Relaxed structures: In2S2Se

In In2S2Se, a fraction x of the In atoms was replaced by Al. Every composition used one cell of 10 atoms with 4 of these sites, and the atoms and the lattice relaxed.

In2S2Se (I41md), relaxed in optB88-vdW (CP2K):
{"group": "I4_1md", "cell": {"a": 7.417, "c": 11.324}, "sites": [["In", "8b", 0, 0.2348, 0.7497], ["S", "8b", 0, 0.2484, 0.9711], ["Se", "4a", 0, 0, 0.3527]]}

AlIn3S4Se2 (Cm), relaxed in PBEsol (our DFT code):
{"group": "Cm", "cell": {"a": 12.729, "b": 7.325, "c": 7.101, "beta": 119.87}, "sites": [["Al", "2a", 0.4964, 0.5, 0.2097], ["In", "2a", 0.4987, 0.5, 0.7575], ["In", "4b", 0.2535, 0.2634, 0.2679], ["S", "2a", 0.2741, 0.5, 0.5429], ["S", "2a", 0.2925, 0.5, 0.0495], ["S", "4b", 0.0301, 0.2413, 0.0381], ["Se", "2a", 0.132, 0, 0.5882], ["Se", "2a", 0.4005, 0, 0.4015]]}

AlIn3S4Se2 (Cm), relaxed in optB88-vdW (CP2K):
{"group": "Cm", "cell": {"a": 12.777, "b": 7.413, "c": 7.191, "beta": 120.43}, "sites": [["Al", "2a", 0.4945, 0.5, 0.2064], ["In", "2a", 0.4998, 0.5, 0.7563], ["In", "4b", 0.2545, 0.2619, 0.2702], ["S", "2a", 0.2712, 0.5, 0.5422], ["S", "2a", 0.2902, 0.5, 0.0474], ["S", "4b", 0.0271, 0.2407, 0.0373], ["Se", "2a", 0.1347, 0, 0.5866], ["Se", "2a", 0.4077, 0, 0.4075]]}

AlInS2Se (Cc), relaxed in PBEsol (our DFT code):
{"group": "Cc", "cell": {"a": 10.121, "b": 9.893, "c": 7.073, "beta": 130.35}, "sites": [["Al", "4a", 0.2371, 0.022, 0.4983], ["In", "4a", 0.0156, 0.2586, 0.5043], ["S", "4a", 0.0521, 0.0036, 0.5813], ["S", "4a", 0.2827, 0.2519, 0.5454], ["Se", "4a", 0.4932, 0.1041, 0.2822]]}

AlInS2Se (Cc), relaxed in optB88-vdW (CP2K):
{"group": "Cc", "cell": {"a": 10.27, "b": 9.99, "c": 7.127, "beta": 131.17}, "sites": [["Al", "4a", 0.2336, 0.0213, 0.4952], ["In", "4a", 0.021, 0.2643, 0.5095], ["S", "4a", 0.0503, 0.0055, 0.5762], ["S", "4a", 0.2834, 0.2493, 0.5406], ["Se", "4a", 0.4924, 0.1045, 0.29]]}

Al3InS4Se2 (Cm), relaxed in PBEsol (our DFT code):
{"group": "Cm", "cell": {"a": 12.377, "b": 6.85, "c": 7.053, "beta": 121.58}, "sites": [["Al", "2a", 0.2542, 0, 0.9733], ["Al", "4b", 0.497, 0.2768, 0.0098], ["In", "2a", 0.2571, 0, 0.5105], ["S", "2a", 0.0212, 0, 0.2745], ["S", "2a", 0.0396, 0, 0.8099], ["S", "4b", 0.2829, 0.2548, 0.7921], ["Se", "2a", 0.1287, 0.5, 0.1297], ["Se", "2a", 0.4009, 0, 0.3595]]}

Al3InS4Se2 (Cm), relaxed in optB88-vdW (CP2K):
{"group": "Cm", "cell": {"a": 12.432, "b": 6.903, "c": 7.147, "beta": 122.24}, "sites": [["Al", "2a", 0.2464, 0.5, 0.0267], ["Al", "4b", 0.0034, 0.2233, 0.9906], ["In", "2a", 0.2407, 0.5, 0.4889], ["S", "2a", 0.4622, 0.5, 0.1895], ["S", "2a", 0.4806, 0.5, 0.73], ["S", "4b", 0.2185, 0.2462, 0.2063], ["Se", "2a", 0.0953, 0.5, 0.6389], ["Se", "2a", 0.3696, 0, 0.8706]]}

Al2S2Se (I41md), relaxed in optB88-vdW (CP2K):
{"group": "I4_1md", "cell": {"a": 6.86, "c": 10.324}, "sites": [["Al", "8b", 0, 0.2265, 0.7485], ["S", "8b", 0, 0.2531, 0.9686], ["Se", "4a", 0, 0, 0.36]]}
